Relaxed structures from a DFT study of an adlayer of NH3 on Si/Ti-terminated Ti5Si3(0001)

They can include metastable forms and reference structures, such as a clean host or a free molecule. Learned potentials proposed many of the starting structures, and made any amorphous part.

A slab (H3NSi36Ti54, net moment 1.5 μB), relaxed in rev-vdW-DF2 with the first 48 atoms held:
94
Lattice="12.894 0 0 -6.447 11.1665 0 0 0 25" pbc="T T F"
Si 6.447 0.807 6
Si 2.525 1.458 6
Si 10.369 1.458 6
Ti 0 1.858 6
Ti 4.838 2.793 6
Ti 8.056 2.793 6
Si 0 4.529 6
Si 3.922 5.18 6
Si 8.972 5.18 6
Ti 6.447 5.58 6
Ti -1.609 6.515 6
Ti 1.609 6.515 6
Si 6.447 8.251 6
Si -2.525 8.902 6
Si 2.525 8.902 6
Ti 0 9.303 6
Ti -4.838 10.237 6
Ti 4.838 10.237 6
Ti 4.298 0 7.276
Ti 8.596 0 7.276
Ti -2.149 3.722 7.276
Ti 2.149 3.722 7.276
Ti -4.298 7.444 7.276
Ti 4.298 7.444 7.276
Ti 1.609 0.929 8.552
Ti 11.285 0.929 8.552
Ti 6.447 1.864 8.552
Si 3.922 2.264 8.552
Si 8.972 2.264 8.552
Si 0 2.915 8.552
Ti 4.838 4.651 8.552
Ti 8.056 4.651 8.552
Ti 0 5.586 8.552
Si -2.525 5.987 8.552
Si 2.525 5.987 8.552
Si 6.447 6.637 8.552
Ti -1.609 8.373 8.552
Ti 1.609 8.373 8.552
Ti 6.447 9.308 8.552
Si -3.922 9.709 8.552
Si 3.922 9.709 8.552
Si 0 10.36 8.552
Ti 4.298 0 9.829
Ti 8.596 0 9.829
Ti -2.149 3.722 9.829
Ti 2.149 3.722 9.829
Ti -4.298 7.444 9.829
Ti 4.298 7.444 9.829
Si 6.447 0.773 11.087
Si 2.555 1.475 11.086
Si 10.338 1.476 11.086
Ti 0 1.834 11.068
Ti 4.865 2.806 11.081
Ti 8.028 2.806 11.079
Si 0 4.497 11.092
Si 3.892 5.192 11.086
Si 9.001 5.191 11.086
Ti 6.447 5.538 11.072
Ti -1.584 6.531 11.086
Ti 1.583 6.531 11.084
Si -2.559 8.921 11.098
Si 2.559 8.921 11.097
Ti 0 9.269 11.083
Ti -4.867 10.258 11.073
Ti 4.867 10.258 11.074
Si 6.447 8.215 11.153
Ti 4.308 0.005 12.535
Ti 8.586 0.003 12.536
Ti 2.151 3.72 12.538
Ti 10.743 3.722 12.538
Ti 4.288 7.424 12.536
Ti 8.606 7.421 12.536
Ti 1.593 0.914 13.44
Ti 11.301 0.915 13.44
Ti 6.447 1.847 13.465
Ti 4.808 4.645 13.464
Ti 8.086 4.644 13.464
Ti 0 5.564 13.469
Ti -1.62 8.374 13.469
Ti 1.62 8.374 13.469
Si 6.447 6.556 13.632
Si -3.939 9.721 13.633
Si 3.941 9.722 13.637
Si 3.95 2.274 13.675
Si 8.946 2.273 13.672
Si 0 2.874 13.666
Si -2.483 5.999 13.692
Si 2.484 5.998 13.689
Ti 6.448 9.238 13.667
Si 0 10.314 13.682
N 6.452 8.985 15.889
H 5.621 8.468 16.192
H 7.282 8.464 16.188
H 6.456 9.891 16.365

A slab (H3NSi36Ti54, net moment 1.5 μB), relaxed in rev-vdW-DF2 with the first 48 atoms held:
94
Lattice="12.894 0 0 -6.447 11.1665 0 0 0 25" pbc="T T F"
Si 6.447 0.807 6
Si 2.525 1.458 6
Si 10.369 1.458 6
Ti 0 1.858 6
Ti 4.838 2.793 6
Ti 8.056 2.793 6
Si 0 4.529 6
Si 3.922 5.18 6
Si 8.972 5.18 6
Ti 6.447 5.58 6
Ti -1.609 6.515 6
Ti 1.609 6.515 6
Si 6.447 8.251 6
Si -2.525 8.902 6
Si 2.525 8.902 6
Ti 0 9.303 6
Ti -4.838 10.237 6
Ti 4.838 10.237 6
Ti 4.298 0 7.276
Ti 8.596 0 7.276
Ti -2.149 3.722 7.276
Ti 2.149 3.722 7.276
Ti -4.298 7.444 7.276
Ti 4.298 7.444 7.276
Ti 1.609 0.929 8.552
Ti 11.285 0.929 8.552
Ti 6.447 1.864 8.552
Si 3.922 2.264 8.552
Si 8.972 2.264 8.552
Si 0 2.915 8.552
Ti 4.838 4.651 8.552
Ti 8.056 4.651 8.552
Ti 0 5.586 8.552
Si -2.525 5.987 8.552
Si 2.525 5.987 8.552
Si 6.447 6.637 8.552
Ti -1.609 8.373 8.552
Ti 1.609 8.373 8.552
Ti 6.447 9.308 8.552
Si -3.922 9.709 8.552
Si 3.922 9.709 8.552
Si 0 10.36 8.552
Ti 4.298 0 9.829
Ti 8.596 0 9.829
Ti -2.149 3.722 9.829
Ti 2.149 3.722 9.829
Ti -4.298 7.444 9.829
Ti 4.298 7.444 9.829
Si 6.447 0.773 11.087
Si 2.555 1.476 11.086
Si 10.338 1.476 11.086
Ti 0 1.834 11.068
Ti 4.865 2.806 11.081
Ti 8.028 2.806 11.079
Si 0 4.497 11.092
Si 3.892 5.192 11.086
Si 9 5.192 11.086
Ti 6.447 5.538 11.072
Ti -1.584 6.531 11.086
Ti 1.583 6.531 11.084
Si -2.559 8.921 11.098
Si 2.559 8.921 11.097
Ti 0 9.269 11.083
Ti -4.867 10.258 11.073
Ti 4.867 10.258 11.074
Si 6.447 8.215 11.153
Ti 4.308 0.006 12.535
Ti 8.586 0.003 12.535
Ti 2.151 3.72 12.538
Ti 10.743 3.722 12.538
Ti 4.289 7.424 12.536
Ti 8.605 7.422 12.536
Ti 1.593 0.914 13.44
Ti 11.301 0.915 13.44
Ti 6.447 1.848 13.465
Ti 4.808 4.645 13.464
Ti 8.085 4.645 13.464
Ti 0 5.564 13.469
Ti -1.62 8.374 13.469
Ti 1.62 8.374 13.469
Si 6.447 6.557 13.633
Si -3.939 9.721 13.633
Si 3.941 9.722 13.636
Si 3.95 2.274 13.675
Si 8.945 2.273 13.672
Si 0 2.874 13.666
Si -2.483 5.999 13.691
Si 2.484 5.998 13.688
Ti 6.447 9.239 13.666
Si 0 10.314 13.682
N 6.448 8.991 15.889
H 5.621 8.466 16.191
H 7.283 8.482 16.193
H 6.439 9.9 16.361

A slab (H12N4Si36Ti54, net moment 1.2 μB), relaxed in rev-vdW-DF2 with the first 48 atoms held:
106
Lattice="12.894 0 0 -6.447 11.1665 0 0 0 25" pbc="T T F"
Si 6.447 0.807 6
Si 2.525 1.458 6
Si 10.369 1.458 6
Ti 0 1.858 6
Ti 4.838 2.793 6
Ti 8.056 2.793 6
Si 0 4.529 6
Si 3.922 5.18 6
Si 8.972 5.18 6
Ti 6.447 5.58 6
Ti -1.609 6.515 6
Ti 1.609 6.515 6
Si 6.447 8.251 6
Si -2.525 8.902 6
Si 2.525 8.902 6
Ti 0 9.303 6
Ti -4.838 10.237 6
Ti 4.838 10.237 6
Ti 4.298 0 7.276
Ti 8.596 0 7.276
Ti -2.149 3.722 7.276
Ti 2.149 3.722 7.276
Ti -4.298 7.444 7.276
Ti 4.298 7.444 7.276
Ti 1.609 0.929 8.552
Ti 11.285 0.929 8.552
Ti 6.447 1.864 8.552
Si 3.922 2.264 8.552
Si 8.972 2.264 8.552
Si 0 2.915 8.552
Ti 4.838 4.651 8.552
Ti 8.056 4.651 8.552
Ti 0 5.586 8.552
Si -2.525 5.987 8.552
Si 2.525 5.987 8.552
Si 6.447 6.637 8.552
Ti -1.609 8.373 8.552
Ti 1.609 8.373 8.552
Ti 6.447 9.308 8.552
Si -3.922 9.709 8.552
Si 3.922 9.709 8.552
Si 0 10.36 8.552
Ti 4.298 0 9.829
Ti 8.596 0 9.829
Ti -2.149 3.722 9.829
Ti 2.149 3.722 9.829
Ti -4.298 7.444 9.829
Ti 4.298 7.444 9.829
Si 6.451 0.77 11.08
Si 2.553 1.476 11.142
Si 10.343 1.477 11.082
Ti -0.001 1.832 11.082
Ti 4.87 2.807 11.059
Ti 8.035 2.802 11.066
Si 0.001 4.499 11.077
Si 3.895 5.201 11.14
Si 9 5.194 11.136
Ti 6.449 5.55 11.076
Ti -1.581 6.535 11.057
Ti 1.575 6.535 11.068
Si 6.45 8.213 11.086
Si -2.554 8.924 11.077
Si 2.548 8.92 11.133
Ti -0.004 9.275 11.073
Ti -4.867 10.252 11.077
Ti 4.867 10.254 11.066
Ti 4.308 0.001 12.523
Ti 8.61 0.008 12.525
Ti -2.13 3.728 12.525
Ti 2.139 3.732 12.528
Ti -4.28 7.457 12.521
Ti 4.304 7.467 12.527
Ti 11.308 0.945 13.439
Ti 6.468 1.914 13.413
Ti 0.01 5.595 13.436
Ti -1.578 8.39 13.43
Ti 6.471 9.329 13.439
Ti 1.658 0.957 13.639
Si 3.977 2.294 13.608
Si 8.964 2.279 13.645
Ti 4.821 4.687 13.616
Ti 8.102 4.678 13.626
Si -2.457 6.032 13.619
Si 2.484 6.027 13.61
Si 6.464 6.635 13.627
Ti 1.661 8.43 13.635
Si 3.994 9.758 13.648
Si 0.003 10.363 13.642
Si 0.001 2.899 13.675
Si -3.929 9.721 13.655
N 8.458 4.826 15.848
N 1.867 1.027 15.875
N 4.534 4.81 15.858
N 1.857 8.612 15.866
H 9.395 4.455 16.037
H 3.54 4.653 16.055
H 8.429 5.807 16.144
H 1.833 9.602 16.125
H 2.766 0.625 16.156
H 1.801 1.99 16.213
H 4.798 5.742 16.192
H 2.74 8.206 16.19
H 1.113 0.478 16.297
H 5.082 4.101 16.35
H 1.078 8.13 16.323
H 7.784 4.285 16.394

A slab (H12N4Si36Ti54, net moment 1.6 μB), relaxed in rev-vdW-DF2 with the first 48 atoms held:
106
Lattice="12.894 0 0 -6.447 11.1665 0 0 0 25" pbc="T T F"
Si 6.447 0.807 6
Si 2.525 1.458 6
Si 10.369 1.458 6
Ti 0 1.858 6
Ti 4.838 2.793 6
Ti 8.056 2.793 6
Si 0 4.529 6
Si 3.922 5.18 6
Si 8.972 5.18 6
Ti 6.447 5.58 6
Ti -1.609 6.515 6
Ti 1.609 6.515 6
Si 6.447 8.251 6
Si -2.525 8.902 6
Si 2.525 8.902 6
Ti 0 9.303 6
Ti -4.838 10.237 6
Ti 4.838 10.237 6
Ti 4.298 0 7.276
Ti 8.596 0 7.276
Ti -2.149 3.722 7.276
Ti 2.149 3.722 7.276
Ti -4.298 7.444 7.276
Ti 4.298 7.444 7.276
Ti 1.609 0.929 8.552
Ti 11.285 0.929 8.552
Ti 6.447 1.864 8.552
Si 3.922 2.264 8.552
Si 8.972 2.264 8.552
Si 0 2.915 8.552
Ti 4.838 4.651 8.552
Ti 8.056 4.651 8.552
Ti 0 5.586 8.552
Si -2.525 5.987 8.552
Si 2.525 5.987 8.552
Si 6.447 6.637 8.552
Ti -1.609 8.373 8.552
Ti 1.609 8.373 8.552
Ti 6.447 9.308 8.552
Si -3.922 9.709 8.552
Si 3.922 9.709 8.552
Si 0 10.36 8.552
Ti 4.298 0 9.829
Ti 8.596 0 9.829
Ti -2.149 3.722 9.829
Ti 2.149 3.722 9.829
Ti -4.298 7.444 9.829
Ti 4.298 7.444 9.829
Si 6.447 0.772 11.147
Si 2.556 1.469 11.084
Si 10.342 1.473 11.084
Ti 0.004 1.817 11.071
Ti 4.858 2.81 11.066
Ti 8.031 2.807 11.085
Si 0.003 4.498 11.129
Si 3.885 5.201 11.085
Si 9.002 5.197 11.147
Ti 6.442 5.554 11.066
Ti -1.58 6.532 11.053
Ti 1.583 6.531 11.069
Si 6.453 8.218 11.084
Si -2.547 8.915 11.066
Si 2.553 8.915 11.129
Ti 0 9.269 11.053
Ti -4.855 10.248 11.087
Ti 4.876 10.254 11.071
Ti -2.134 3.704 12.526
Ti 2.149 3.704 12.52
Ti -4.285 7.47 12.527
Ti 4.314 7.454 12.52
Ti -2.165 11.143 12.527
Ti 2.172 11.163 12.526
Ti 4.89 4.621 13.412
Ti -1.578 8.355 13.407
Ti 1.636 0.913 13.458
Ti 11.269 0.938 13.462
Ti 6.474 9.293 13.458
Ti 6.448 1.825 13.629
Si 3.944 2.274 13.641
Si 0.014 2.834 13.637
Ti 8.091 4.669 13.629
Ti 0.026 5.536 13.615
Si -2.472 6.009 13.591
Si 2.538 5.979 13.607
Si 6.45 6.613 13.641
Ti 1.666 8.376 13.615
Si 4 9.737 13.637
Si 0.007 10.302 13.591
Si 8.956 2.274 13.655
Si -3.938 9.718 13.715
N 0.026 5.177 15.848
N 1.977 8.555 15.847
N 6.338 1.494 15.862
N 8.323 4.93 15.862
H 5.62 0.783 16.03
H 8.577 5.909 16.03
H -0.683 4.466 16.053
H 0.939 4.814 16.136
H 2.754 7.951 16.133
H 2.232 9.526 16.054
H 7.235 1.161 16.227
H 9.062 4.323 16.226
H 6.065 2.348 16.354
H 7.449 4.737 16.355
H -0.192 6.021 16.382
H 1.14 8.316 16.383

A slab (H12N4Si36Ti54, net moment 1.4 μB), relaxed in rev-vdW-DF2 with the first 48 atoms held:
106
Lattice="12.894 0 0 -6.447 11.1665 0 0 0 25" pbc="T T F"
Si 6.447 0.807 6
Si 2.525 1.458 6
Si 10.369 1.458 6
Ti 0 1.858 6
Ti 4.838 2.793 6
Ti 8.056 2.793 6
Si 0 4.529 6
Si 3.922 5.18 6
Si 8.972 5.18 6
Ti 6.447 5.58 6
Ti -1.609 6.515 6
Ti 1.609 6.515 6
Si 6.447 8.251 6
Si -2.525 8.902 6
Si 2.525 8.902 6
Ti 0 9.303 6
Ti -4.838 10.237 6
Ti 4.838 10.237 6
Ti 4.298 0 7.276
Ti 8.596 0 7.276
Ti -2.149 3.722 7.276
Ti 2.149 3.722 7.276
Ti -4.298 7.444 7.276
Ti 4.298 7.444 7.276
Ti 1.609 0.929 8.552
Ti 11.285 0.929 8.552
Ti 6.447 1.864 8.552
Si 3.922 2.264 8.552
Si 8.972 2.264 8.552
Si 0 2.915 8.552
Ti 4.838 4.651 8.552
Ti 8.056 4.651 8.552
Ti 0 5.586 8.552
Si -2.525 5.987 8.552
Si 2.525 5.987 8.552
Si 6.447 6.637 8.552
Ti -1.609 8.373 8.552
Ti 1.609 8.373 8.552
Ti 6.447 9.308 8.552
Si -3.922 9.709 8.552
Si 3.922 9.709 8.552
Si 0 10.36 8.552
Ti 4.298 0 9.829
Ti 8.596 0 9.829
Ti -2.149 3.722 9.829
Ti 2.149 3.722 9.829
Ti -4.298 7.444 9.829
Ti 4.298 7.444 9.829
Si 6.444 0.769 11.083
Si 2.555 1.475 11.083
Si 10.346 1.477 11.14
Ti 0.006 1.831 11.079
Ti 4.861 2.803 11.062
Ti 8.026 2.805 11.065
Si -0.001 4.497 11.076
Si 3.891 5.199 11.138
Si 8.995 5.197 11.139
Ti 6.445 5.551 11.073
Ti -1.583 6.532 11.058
Ti 1.572 6.536 11.067
Si 6.45 8.213 11.089
Si -2.547 8.918 11.068
Si 2.552 8.924 11.136
Ti -0.001 9.275 11.072
Ti -4.856 10.249 11.076
Ti 4.877 10.255 11.075
Ti 8.594 0.013 12.528
Ti -2.138 3.734 12.528
Ti 2.137 3.724 12.521
Ti -4.28 7.473 12.526
Ti 4.297 7.459 12.525
Ti -2.163 11.156 12.524
Ti 1.587 0.923 13.437
Ti 6.433 1.916 13.414
Ti 0.003 5.59 13.434
Ti -1.591 8.393 13.428
Ti 6.46 9.326 13.444
Ti 11.243 0.978 13.638
Si 3.934 2.267 13.628
Si 8.92 2.303 13.625
Ti 4.817 4.665 13.614
Ti 8.095 4.698 13.627
Si -2.463 6.036 13.622
Si 2.478 6.019 13.605
Si 6.45 6.636 13.62
Ti 1.645 8.423 13.63
Si 3.974 9.745 13.63
Si -0.014 10.364 13.638
Si 0.013 2.901 13.664
Si -3.95 9.739 13.702
N 11.084 1.086 15.88
N 4.494 4.734 15.851
N 8.411 4.913 15.855
N 1.785 8.533 15.872
H 3.514 4.486 16.022
H 9.373 4.634 16.072
H 8.293 5.897 16.115
H 10.168 0.758 16.199
H 11.229 2.05 16.193
H 4.674 5.672 16.219
H 2.7 8.208 16.199
H 1.636 9.498 16.181
H 11.813 0.496 16.29
H 5.084 4.056 16.339
H 1.055 7.942 16.278
H 7.772 4.336 16.407

A slab (H12N4Si36Ti54, net moment 1.4 μB), relaxed in rev-vdW-DF2 with the first 48 atoms held:
106
Lattice="12.894 0 0 -6.447 11.1665 0 0 0 25" pbc="T T F"
Si 6.447 0.807 6
Si 2.525 1.458 6
Si 10.369 1.458 6
Ti 0 1.858 6
Ti 4.838 2.793 6
Ti 8.056 2.793 6
Si 0 4.529 6
Si 3.922 5.18 6
Si 8.972 5.18 6
Ti 6.447 5.58 6
Ti -1.609 6.515 6
Ti 1.609 6.515 6
Si 6.447 8.251 6
Si -2.525 8.902 6
Si 2.525 8.902 6
Ti 0 9.303 6
Ti -4.838 10.237 6
Ti 4.838 10.237 6
Ti 4.298 0 7.276
Ti 8.596 0 7.276
Ti -2.149 3.722 7.276
Ti 2.149 3.722 7.276
Ti -4.298 7.444 7.276
Ti 4.298 7.444 7.276
Ti 1.609 0.929 8.552
Ti 11.285 0.929 8.552
Ti 6.447 1.864 8.552
Si 3.922 2.264 8.552
Si 8.972 2.264 8.552
Si 0 2.915 8.552
Ti 4.838 4.651 8.552
Ti 8.056 4.651 8.552
Ti 0 5.586 8.552
Si -2.525 5.987 8.552
Si 2.525 5.987 8.552
Si 6.447 6.637 8.552
Ti -1.609 8.373 8.552
Ti 1.609 8.373 8.552
Ti 6.447 9.308 8.552
Si -3.922 9.709 8.552
Si 3.922 9.709 8.552
Si 0 10.36 8.552
Ti 4.298 0 9.829
Ti 8.596 0 9.829
Ti -2.149 3.722 9.829
Ti 2.149 3.722 9.829
Ti -4.298 7.444 9.829
Ti 4.298 7.444 9.829
Si 6.449 0.769 11.082
Si 2.559 1.475 11.078
Si 10.35 1.469 11.067
Ti 0.006 1.827 11.057
Ti 4.871 2.804 11.077
Ti 8.042 2.798 11.08
Si -0.005 4.499 11.142
Si 3.891 5.194 11.142
Si 9.003 5.192 11.082
Ti 6.452 5.537 11.075
Ti -1.592 6.532 11.063
Ti 1.575 6.535 11.081
Si 6.448 8.215 11.138
Si -2.56 8.921 11.075
Si 2.554 8.922 11.146
Ti -0.006 9.275 11.059
Ti -4.864 10.257 11.072
Ti 4.873 10.256 11.066
Ti 8.608 0.028 12.525
Ti 2.147 3.709 12.529
Ti 10.728 3.693 12.527
Ti 4.301 7.436 12.535
Ti 8.599 7.437 12.521
Ti -2.152 11.165 12.516
Ti 1.604 0.899 13.428
Ti 11.283 0.925 13.431
Ti 6.447 1.877 13.434
Ti 8.061 4.633 13.438
Ti -1.555 8.338 13.403
Si 3.946 2.253 13.649
Si 0 2.84 13.619
Ti 4.781 4.66 13.638
Ti -0.02 5.528 13.631
Si -2.516 5.994 13.632
Si 2.472 6.007 13.626
Si 6.457 6.571 13.63
Ti 1.633 8.407 13.625
Ti 6.469 9.252 13.634
Si -3.916 9.712 13.636
Si 3.971 9.737 13.606
Si -0.01 10.349 13.617
Si 8.934 2.279 13.718
N 4.661 4.666 15.885
N -0.142 5.15 15.855
N 1.816 8.71 15.858
N 6.554 9.066 15.872
H -0.957 4.548 16.012
H 2.056 9.696 16.006
H 7.379 8.519 16.136
H 3.855 4.117 16.197
H 5.514 4.228 16.244
H 0.694 4.66 16.185
H 5.714 8.613 16.241
H 4.595 5.617 16.258
H 2.55 8.123 16.26
H 0.929 8.523 16.333
H 6.632 10.002 16.278
H -0.269 6.009 16.395

A slab (H18N6Si36Ti54, net moment 2 μB), relaxed in rev-vdW-DF2 with the first 48 atoms held:
114
Lattice="12.894 0 0 -6.447 11.1665 0 0 0 25" pbc="T T F"
Si 6.447 0.807 6
Si 2.525 1.458 6
Si 10.369 1.458 6
Ti 0 1.858 6
Ti 4.838 2.793 6
Ti 8.056 2.793 6
Si 0 4.529 6
Si 3.922 5.18 6
Si 8.972 5.18 6
Ti 6.447 5.58 6
Ti -1.609 6.515 6
Ti 1.609 6.515 6
Si 6.447 8.251 6
Si -2.525 8.902 6
Si 2.525 8.902 6
Ti 0 9.303 6
Ti -4.838 10.237 6
Ti 4.838 10.237 6
Ti 4.298 0 7.276
Ti 8.596 0 7.276
Ti -2.149 3.722 7.276
Ti 2.149 3.722 7.276
Ti -4.298 7.444 7.276
Ti 4.298 7.444 7.276
Ti 1.609 0.929 8.552
Ti 11.285 0.929 8.552
Ti 6.447 1.864 8.552
Si 3.922 2.264 8.552
Si 8.972 2.264 8.552
Si 0 2.915 8.552
Ti 4.838 4.651 8.552
Ti 8.056 4.651 8.552
Ti 0 5.586 8.552
Si -2.525 5.987 8.552
Si 2.525 5.987 8.552
Si 6.447 6.637 8.552
Ti -1.609 8.373 8.552
Ti 1.609 8.373 8.552
Ti 6.447 9.308 8.552
Si -3.922 9.709 8.552
Si 3.922 9.709 8.552
Si 0 10.36 8.552
Ti 4.298 0 9.829
Ti 8.596 0 9.829
Ti -2.149 3.722 9.829
Ti 2.149 3.722 9.829
Ti -4.298 7.444 9.829
Ti 4.298 7.444 9.829
Si 6.447 0.773 11.077
Si 2.549 1.476 11.131
Si 10.344 1.476 11.131
Ti 0 1.834 11.074
Ti 4.867 2.808 11.058
Ti 8.026 2.808 11.056
Si 0 4.495 11.077
Si 3.897 5.199 11.131
Si 8.996 5.198 11.131
Ti 6.447 5.557 11.075
Ti -1.58 6.53 11.057
Ti 1.579 6.53 11.056
Si 6.447 8.217 11.078
Si -2.55 8.921 11.131
Si 2.549 8.92 11.131
Ti 0 9.279 11.075
Ti -4.869 10.253 11.055
Ti 4.867 10.253 11.057
Ti 4.301 0.014 12.515
Ti 8.592 0.012 12.516
Ti -2.146 3.735 12.516
Ti 2.146 3.734 12.516
Ti -4.302 7.456 12.516
Ti 4.302 7.458 12.515
Ti 6.447 1.901 13.421
Ti 0 5.624 13.42
Ti 6.447 9.35 13.421
Ti 1.628 0.967 13.61
Ti 11.266 0.967 13.609
Si 3.967 2.301 13.605
Si 8.927 2.3 13.603
Si 0 2.927 13.635
Ti 4.817 4.691 13.609
Ti 8.077 4.69 13.61
Si -2.48 6.023 13.604
Si 2.481 6.022 13.602
Si 6.447 6.648 13.637
Ti -1.631 8.413 13.608
Ti 1.63 8.412 13.609
Si -3.966 9.744 13.601
Si 3.965 9.745 13.604
Si 0 10.37 13.636
N 1.924 1.087 15.855
N 10.97 1.088 15.854
N 4.521 4.81 15.855
N 8.373 4.809 15.855
N -1.927 8.534 15.854
N 1.924 8.53 15.854
H 2.915 0.911 16.049
H 9.978 0.912 16.048
H 9.364 4.63 16.049
H -2.919 8.359 16.047
H 3.531 4.632 16.051
H 2.914 8.348 16.05
H 1.676 2.021 16.192
H 11.218 2.022 16.193
H 4.768 5.745 16.194
H 8.128 5.744 16.193
H -1.679 9.469 16.191
H 1.681 9.466 16.192
H 1.361 0.383 16.339
H 11.531 0.383 16.338
H 5.085 4.106 16.337
H 7.809 4.107 16.338
H -1.366 7.831 16.338
H 1.357 7.829 16.337

A slab (H18N6Si36Ti54, net moment 1.8 μB), relaxed in rev-vdW-DF2 with the first 48 atoms held:
114
Lattice="12.894 0 0 -6.447 11.1665 0 0 0 25" pbc="T T F"
Si 6.447 0.807 6
Si 2.525 1.458 6
Si 10.369 1.458 6
Ti 0 1.858 6
Ti 4.838 2.793 6
Ti 8.056 2.793 6
Si 0 4.529 6
Si 3.922 5.18 6
Si 8.972 5.18 6
Ti 6.447 5.58 6
Ti -1.609 6.515 6
Ti 1.609 6.515 6
Si 6.447 8.251 6
Si -2.525 8.902 6
Si 2.525 8.902 6
Ti 0 9.303 6
Ti -4.838 10.237 6
Ti 4.838 10.237 6
Ti 4.298 0 7.276
Ti 8.596 0 7.276
Ti -2.149 3.722 7.276
Ti 2.149 3.722 7.276
Ti -4.298 7.444 7.276
Ti 4.298 7.444 7.276
Ti 1.609 0.929 8.552
Ti 11.285 0.929 8.552
Ti 6.447 1.864 8.552
Si 3.922 2.264 8.552
Si 8.972 2.264 8.552
Si 0 2.915 8.552
Ti 4.838 4.651 8.552
Ti 8.056 4.651 8.552
Ti 0 5.586 8.552
Si -2.525 5.987 8.552
Si 2.525 5.987 8.552
Si 6.447 6.637 8.552
Ti -1.609 8.373 8.552
Ti 1.609 8.373 8.552
Ti 6.447 9.308 8.552
Si -3.922 9.709 8.552
Si 3.922 9.709 8.552
Si 0 10.36 8.552
Ti 4.298 0 9.829
Ti 8.596 0 9.829
Ti -2.149 3.722 9.829
Ti 2.149 3.722 9.829
Ti -4.298 7.444 9.829
Ti 4.298 7.444 9.829
Si 6.448 0.779 11.072
Si 2.554 1.471 11.137
Si 10.348 1.471 11.13
Ti 0.004 1.825 11.074
Ti 4.867 2.809 11.055
Ti 8.032 2.807 11.063
Si 0 4.5 11.13
Si 3.893 5.199 11.131
Si 9.001 5.197 11.135
Ti 6.448 5.551 11.071
Ti -1.582 6.539 11.052
Ti 1.577 6.539 11.067
Si 6.45 8.212 11.076
Si -2.552 8.923 11.07
Si 2.551 8.924 11.135
Ti -0.003 9.285 11.069
Ti -4.861 10.246 11.063
Ti 4.872 10.248 11.052
Ti 8.586 0.017 12.519
Ti -2.144 3.719 12.522
Ti 2.15 3.726 12.521
Ti -4.292 7.462 12.509
Ti 4.307 7.453 12.513
Ti -2.133 11.164 12.515
Ti 6.451 1.896 13.418
Ti -1.565 8.375 13.411
Ti 6.468 9.361 13.412
Ti 1.655 0.933 13.62
Ti 11.254 0.952 13.613
Si 3.973 2.289 13.598
Si 8.925 2.299 13.626
Si 0.011 2.871 13.617
Ti 4.83 4.682 13.599
Ti 8.084 4.694 13.613
Ti 0.003 5.558 13.604
Si -2.485 6.028 13.587
Si 2.494 6.022 13.597
Si 6.456 6.651 13.62
Ti 1.64 8.414 13.616
Si -3.922 9.71 13.64
Si 3.97 9.734 13.588
Si -0.006 10.356 13.66
N 2.003 0.973 15.858
N 10.969 0.99 15.87
N 4.592 4.779 15.854
N 8.36 4.9 15.851
N -0.097 5.34 15.863
N 1.909 8.634 15.854
H 2.968 0.662 16.013
H 9.963 0.922 16.062
H 9.27 4.497 16.096
H -0.758 4.581 16.061
H 3.601 4.614 16.061
H 8.357 5.896 16.095
H 2.819 8.256 16.138
H 1.886 9.64 16.052
H 1.888 1.916 16.241
H 4.862 5.701 16.208
H 11.443 0.186 16.291
H 1.373 0.328 16.34
H 11.33 1.855 16.283
H 5.145 4.049 16.31
H 0.813 5.107 16.272
H -0.458 6.201 16.284
H 7.638 4.413 16.386
H 1.167 8.186 16.395
